Relaxed structures: Fm-3m ZrO2(111) on R-3m GaGeTe(0001)

4 cells of ZrO2(111) on 3 of GaGeTe(0001), with [1-10] along [10-10]; the film is strained by −2.3% and −2.3% in the plane and +2.7% along its normal. The learned potential PET-MAD placed the film on the substrate, for up to three pairs of terminations. DFT then relaxed up to 6 Å on each side of the interface, with the rest of the substrate held and the rest of the film rigid, and the same atoms of each slab alone.

The strained slab of Fm-3m ZrO2(111) alone (56 O and 28 Zr atoms), relaxed in r2SCAN+rVV10:
84
Lattice="0 7.0215 0 -6.0808 -3.5107 0 0 0 33.6" pbc="T T F"
O -4.925 -0.295 6.966
O -1.884 1.461 6.966
O -4.925 3.216 6.966
O -1.884 4.972 6.966
Zr -3.911 -2.05 7.798
Zr -0.871 -0.295 7.798
Zr -3.911 1.46 7.798
Zr -0.871 3.216 7.798
O -5.938 -2.05 8.57
O -2.898 -0.295 8.57
O -5.938 1.461 8.57
O -2.898 3.216 8.57
O -3.912 -2.05 9.992
O -0.872 -0.294 9.992
O -3.912 1.461 9.992
O -0.872 3.216 9.992
Zr -5.939 -2.05 10.769
Zr -2.899 -0.295 10.769
Zr -5.939 1.461 10.769
Zr -2.899 3.216 10.769
O -4.926 -0.294 11.54
O -1.885 1.461 11.54
O -4.926 3.217 11.54
O -1.885 4.972 11.54
O -5.94 -2.049 13.019
O -2.9 -0.294 13.019
O -5.94 1.462 13.019
O -2.9 3.217 13.019
Zr -4.927 -0.294 13.788
Zr -1.886 1.462 13.788
Zr -4.927 3.217 13.788
Zr -1.886 4.973 13.788
O -3.914 -2.049 14.556
O -0.873 -0.294 14.556
O -3.914 1.462 14.556
O -0.873 3.217 14.556
O -4.927 -0.294 16.031
O -1.887 1.462 16.031
O -4.927 3.217 16.031
O -1.887 4.973 16.031
Zr -3.913 -2.049 16.8
Zr -0.873 -0.294 16.8
Zr -3.913 1.462 16.8
Zr -0.873 3.217 16.8
O -5.941 -2.049 17.569
O -2.9 -0.294 17.569
O -5.941 1.462 17.569
O -2.9 3.217 17.569
O -3.913 -2.049 19.043
O -0.873 -0.293 19.043
O -3.913 1.462 19.043
O -0.873 3.217 19.043
Zr -5.94 -2.049 19.812
Zr -2.9 -0.294 19.812
Zr -5.94 1.462 19.812
Zr -2.9 3.217 19.812
O -4.927 -0.294 20.581
O -1.887 1.462 20.581
O -4.927 3.217 20.581
O -1.887 4.973 20.581
O -5.941 -2.048 22.051
O -2.9 -0.293 22.051
O -5.941 1.462 22.051
O -2.9 3.218 22.051
Zr -4.931 -0.293 22.816
Zr -1.891 1.462 22.816
Zr -4.931 3.217 22.816
Zr -1.891 4.973 22.816
O -3.914 -2.049 23.593
O -0.874 -0.293 23.593
O -3.914 1.462 23.593
O -0.874 3.218 23.593
O -4.927 -0.295 25.013
O -1.887 1.46 25.013
O -4.927 3.216 25.013
O -1.887 4.971 25.013
Zr -3.917 -2.055 25.788
Zr -0.876 -0.3 25.788
Zr -3.917 1.456 25.788
Zr -0.876 3.211 25.788
O -5.94 -2.049 26.627
O -2.899 -0.293 26.627
O -5.94 1.462 26.627
O -2.899 3.217 26.627
